Relaxed structures: ZrCuGe

In ZrCuGe, one Ge atom in 10 was replaced by Si or In. All runs used one cell of 30 atoms, in which the atoms and the lattice relaxed.

ZrCuGe (I4/mmm), relaxed in HSE06:
{"group": "I4/mmm", "cell": {"a": 3.799, "c": 13.64}, "sites": [["Cu", "4c", 0, 0.5, 0], ["Ge", "4e", 0, 0, 0.3729], ["Zr", "4e", 0, 0, 0.1689]]}

ZrCuGe (I4/mmm), relaxed in HISS:
{"group": "I4/mmm", "cell": {"a": 3.789, "c": 13.622}, "sites": [["Cu", "4c", 0, 0.5, 0], ["Ge", "4e", 0, 0, 0.3732], ["Zr", "4e", 0, 0, 0.1691]]}

Si substituting for Ge in ZrCuGe (I4/mmm), 1 in 10, relaxed in r2SCAN:
{"group": "I4", "cell": {"a": 8.489, "c": 13.532}, "sites": [["Cu", "4b", 0, 0.5, 0.2999], ["Cu", "8c", 0.0992, 0.8021, 0.2985], ["Cu", "8c", 0.1, 0.8005, 0.8002], ["Ge", "2a", 0, 0, 0.426], ["Ge", "8c", 0.0989, 0.3003, 0.674], ["Ge", "8c", 0.1003, 0.2999, 0.9255], ["Si", "2a", 0, 0, 0.1781], ["Zr", "2a", 0, 0, 0.6317], ["Zr", "2a", 0, 0, 0.9717], ["Zr", "8c", 0.0995, 0.2974, 0.132], ["Zr", "8c", 0.0998, 0.3001, 0.4679]]}

Si substituting for Ge in ZrCuGe (I4/mmm), 1 in 10, relaxed in PBEsol:
{"group": "I4", "cell": {"a": 8.428, "c": 13.417}, "sites": [["Cu", "4b", 0, 0.5, 0.2999], ["Cu", "8c", 0.0993, 0.8017, 0.2986], ["Cu", "8c", 0.1, 0.8004, 0.8001], ["Ge", "2a", 0, 0, 0.4258], ["Ge", "8c", 0.099, 0.3003, 0.6742], ["Ge", "8c", 0.1003, 0.2998, 0.9254], ["Si", "2a", 0, 0, 0.178], ["Zr", "2a", 0, 0, 0.6313], ["Zr", "2a", 0, 0, 0.9718], ["Zr", "8c", 0.0995, 0.2975, 0.1316], ["Zr", "8c", 0.0998, 0.3001, 0.4683]]}

Si substituting for Ge in ZrCuGe (I4/mmm), 1 in 10, relaxed in HSE06:
{"group": "I4", "cell": {"a": 8.484, "c": 13.616}, "sites": [["Cu", "4b", 0, 0.5, 0.3], ["Cu", "8c", 0.0993, 0.8018, 0.2987], ["Cu", "8c", 0.1001, 0.8004, 0.8002], ["Ge", "2a", 0, 0, 0.4271], ["Ge", "8c", 0.099, 0.3003, 0.6728], ["Ge", "8c", 0.1003, 0.2999, 0.9268], ["Si", "2a", 0, 0, 0.176], ["Zr", "2a", 0, 0, 0.6309], ["Zr", "2a", 0, 0, 0.9722], ["Zr", "8c", 0.0995, 0.2975, 0.1312], ["Zr", "8c", 0.0999, 0.3, 0.4688]]}

Si substituting for Ge in ZrCuGe (I4/mmm), 1 in 10, relaxed in HISS:
{"group": "I4", "cell": {"a": 8.46, "c": 13.598}, "sites": [["Cu", "4b", 0, 0.5, 0.3], ["Cu", "8c", 0.0994, 0.8017, 0.2987], ["Cu", "8c", 0.1, 0.8004, 0.8002], ["Ge", "2a", 0, 0, 0.4268], ["Ge", "8c", 0.099, 0.3003, 0.6731], ["Ge", "8c", 0.1003, 0.2999, 0.9266], ["Si", "2a", 0, 0, 0.1762], ["Zr", "2a", 0, 0, 0.6307], ["Zr", "2a", 0, 0, 0.9723], ["Zr", "8c", 0.0996, 0.2976, 0.131], ["Zr", "8c", 0.0999, 0.3, 0.469]]}

In substituting for Ge in ZrCuGe (I4/mmm), 1 in 10, relaxed in r2SCAN:
{"group": "I4", "cell": {"a": 8.559, "c": 13.606}, "sites": [["Cu", "4b", 0, 0.5, 0.2004], ["Cu", "8c", 0.0978, 0.8009, 0.1996], ["Cu", "8c", 0.1034, 0.7933, 0.703], ["Ge", "2a", 0, 0, 0.8237], ["Ge", "8c", 0.099, 0.3002, 0.326], ["Ge", "8c", 0.1047, 0.2992, 0.0734], ["In", "2a", 0, 0, 0.5771], ["Zr", "2a", 0, 0, 0.0319], ["Zr", "2a", 0, 0, 0.3628], ["Zr", "8c", 0.1006, 0.2993, 0.8678], ["Zr", "8c", 0.1025, 0.3113, 0.5311]]}

In substituting for Ge in ZrCuGe (I4/mmm), 1 in 10, relaxed in PBEsol:
{"group": "I4", "cell": {"a": 8.496, "c": 13.489}, "sites": [["Cu", "4b", 0, 0.5, 0.3003], ["Cu", "8c", 0.098, 0.8005, 0.7996], ["Cu", "8c", 0.103, 0.7941, 0.3031], ["Ge", "2a", 0, 0, 0.424], ["Ge", "8c", 0.0991, 0.3002, 0.9259], ["Ge", "8c", 0.1048, 0.2991, 0.6737], ["In", "2a", 0, 0, 0.176], ["Zr", "2a", 0, 0, 0.6317], ["Zr", "2a", 0, 0, 0.9626], ["Zr", "8c", 0.1006, 0.2994, 0.4683], ["Zr", "8c", 0.1023, 0.3113, 0.1307]]}

In substituting for Ge in ZrCuGe (I4/mmm), 1 in 10, relaxed in HSE06:
{"group": "I4", "cell": {"a": 8.551, "c": 13.699}, "sites": [["Cu", "4b", 0, 0.5, 0.3003], ["Cu", "8c", 0.0975, 0.8011, 0.7996], ["Cu", "8c", 0.1036, 0.7936, 0.3032], ["Ge", "2a", 0, 0, 0.4253], ["Ge", "8c", 0.0991, 0.3002, 0.927], ["Ge", "8c", 0.105, 0.2992, 0.6721], ["In", "2a", 0, 0, 0.177], ["Zr", "2a", 0, 0, 0.6309], ["Zr", "2a", 0, 0, 0.9644], ["Zr", "8c", 0.1006, 0.2992, 0.4688], ["Zr", "8c", 0.1026, 0.3117, 0.1299]]}

In substituting for Ge in ZrCuGe (I4/mmm), 1 in 10, relaxed in HISS:
{"group": "I4", "cell": {"a": 8.527, "c": 13.684}, "sites": [["Cu", "4b", 0, 0.5, 0.3003], ["Cu", "8c", 0.0974, 0.8013, 0.7996], ["Cu", "8c", 0.1038, 0.7933, 0.3032], ["Ge", "2a", 0, 0, 0.4248], ["Ge", "8c", 0.0991, 0.3003, 0.9267], ["Ge", "8c", 0.105, 0.2993, 0.6722], ["In", "2a", 0, 0, 0.178], ["Zr", "2a", 0, 0, 0.6306], ["Zr", "2a", 0, 0, 0.965], ["Zr", "8c", 0.1006, 0.2991, 0.469], ["Zr", "8c", 0.1026, 0.3117, 0.1296]]}
